Relaxed structures: Fd-3m Si(100) on Fd-3m Ge(110)

3 cells of Si(100) on 2 of Ge(110), with [011] along [1-10]; the film is strained by +4.2% and −1.8% in the plane and −1.0% along its normal. The learned potential PET-MAD placed the film on the substrate, for up to three pairs of terminations. DFT then relaxed up to 6 Å on each side of the interface, with the rest of the substrate held and the rest of the film rigid, and the same atoms of each slab alone.

The interface (Ge44H10Si51), relaxed in r2SCAN+rVV10:
105
Lattice="4.0008 0 0 0 11.316 0 0 0 60.48" pbc="T T F"
H 0.011 1.942 7.276
H 2.002 5.136 7.272
H 0.011 7.6 7.276
H 2.002 10.794 7.272
Ge 0.004 2.852 8.518
Ge 2.004 4.229 8.518
Ge 0.004 8.509 8.518
Ge 2.004 9.887 8.518
Ge 2.004 0.001 10.49
Ge 0.004 1.418 10.489
Ge 2.004 5.659 10.49
Ge 0.004 7.076 10.489
Ge 0.002 2.829 12.492
Ge 2.003 4.246 12.492
Ge 0.002 8.487 12.492
Ge 2.003 9.904 12.492
Ge 2 0 14.493
Ge 0 1.414 14.493
Ge 2 5.658 14.493
Ge 0 7.073 14.493
Ge 0 2.829 16.493
Ge 2 4.244 16.493
Ge 0 8.487 16.493
Ge 2 9.902 16.493
Ge 2 0 18.493
Ge 0 1.414 18.493
Ge 2 5.658 18.493
Ge 0 7.073 18.493
Ge 0 2.829 20.494
Ge 2 4.244 20.494
Ge 0 8.487 20.494
Ge 2 9.902 20.494
Ge 2 0 22.494
Ge 0 1.414 22.494
Ge 2 5.658 22.494
Ge 0 7.073 22.494
Ge 3.929 2.926 24.414
Ge 1.961 4.326 24.514
Ge 1.957 9.843 24.501
Ge 3.976 8.436 24.552
Ge 3.708 1.387 26.244
Ge 1.675 0.019 26.409
Ge 2.142 5.707 26.559
Ge 0.181 7.158 26.69
Ge 3.834 2.612 28.313
Ge 1.821 4.045 28.335
Ge 0.986 10.843 28.784
Ge 0.641 8.358 28.897
Si 2.918 0.422 30
Si 2.659 8.039 30.235
Si 2.425 4.311 30.556
Si 2.613 2.248 31.574
Si 2.743 9.948 31.622
Si 2.689 6.245 31.723
Si 0.619 2.305 32.917
Si 0.722 9.935 32.944
Si 0.679 6.192 33.015
Si 0.655 4.234 34.316
Si 0.649 0.48 34.366
Si 0.663 8.07 34.378
Si 2.655 0.49 35.664
Si 2.655 4.262 35.664
Si 2.655 8.034 35.664
Si 2.655 2.376 37.05
Si 2.655 6.148 37.05
Si 2.655 9.92 37.05
Si 0.654 2.376 38.352
Si 0.654 6.148 38.352
Si 0.654 9.92 38.352
Si 0.655 0.49 39.739
Si 0.655 4.262 39.739
Si 0.655 8.034 39.739
Si 2.655 0.49 41.041
Si 2.655 4.262 41.041
Si 2.655 8.034 41.041
Si 2.655 2.376 42.428
Si 2.655 6.148 42.428
Si 2.655 9.92 42.428
Si 0.654 2.376 43.73
Si 0.654 6.148 43.73
Si 0.654 9.92 43.73
Si 0.655 0.49 45.117
Si 0.655 4.262 45.117
Si 0.655 8.034 45.117
Si 2.655 0.49 46.419
Si 2.655 4.262 46.419
Si 2.655 8.034 46.419
Si 2.657 2.376 47.802
Si 2.657 6.148 47.802
Si 2.657 9.92 47.802
Si 0.658 2.354 49.103
Si 0.658 6.126 49.103
Si 0.658 9.898 49.103
Si 0.655 0.465 50.49
Si 0.655 4.237 50.49
Si 0.655 8.009 50.49
Si 2.657 0.783 51.723
Si 2.657 4.555 51.723
Si 2.657 8.327 51.723
H 2.652 2.261 51.896
H 2.652 6.033 51.896
H 2.652 9.805 51.896
H 2.661 0.283 53.121
H 2.661 4.056 53.121
H 2.661 7.827 53.121

The strained slab of Fd-3m Si(100) alone (H6Si51), relaxed in r2SCAN+rVV10:
57
Lattice="4.0008 0 0 0 11.316 0 0 0 35.84" pbc="T T F"
Si 3.224 0.697 6.599
Si 3.223 4.469 6.598
Si 3.225 8.241 6.598
Si 2.368 2.583 7.708
Si 2.369 6.356 7.708
Si 2.369 10.127 7.708
Si 0.409 2.583 9.05
Si 0.41 6.355 9.05
Si 0.41 10.127 9.05
Si 0.396 0.697 10.444
Si 0.396 4.469 10.444
Si 0.396 8.241 10.444
Si 2.4 0.695 11.755
Si 2.4 4.467 11.755
Si 2.4 8.239 11.755
Si 2.4 2.581 13.142
Si 2.4 6.353 13.142
Si 2.4 10.125 13.142
Si 0.399 2.581 14.444
Si 0.399 6.353 14.444
Si 0.399 10.125 14.444
Si 0.4 0.695 15.831
Si 0.4 4.467 15.831
Si 0.4 8.239 15.831
Si 2.4 0.695 17.133
Si 2.4 4.467 17.133
Si 2.4 8.239 17.133
Si 2.4 2.581 18.519
Si 2.4 6.353 18.519
Si 2.4 10.125 18.519
Si 0.399 2.581 19.821
Si 0.399 6.353 19.821
Si 0.399 10.125 19.821
Si 0.4 0.695 21.208
Si 0.4 4.467 21.208
Si 0.4 8.239 21.208
Si 2.4 0.695 22.51
Si 2.4 4.467 22.51
Si 2.4 8.239 22.51
Si 2.402 2.581 23.894
Si 2.402 6.353 23.894
Si 2.402 10.125 23.894
Si 0.403 2.559 25.195
Si 0.403 6.331 25.195
Si 0.403 10.103 25.195
Si 0.4 0.67 26.581
Si 0.4 4.442 26.581
Si 0.4 8.214 26.581
Si 2.402 0.988 27.815
Si 2.402 4.76 27.815
Si 2.402 8.532 27.815
H 2.397 2.466 27.987
H 2.397 6.238 27.987
H 2.397 10.01 27.987
H 2.406 0.489 29.213
H 2.406 4.261 29.213
H 2.406 8.033 29.213
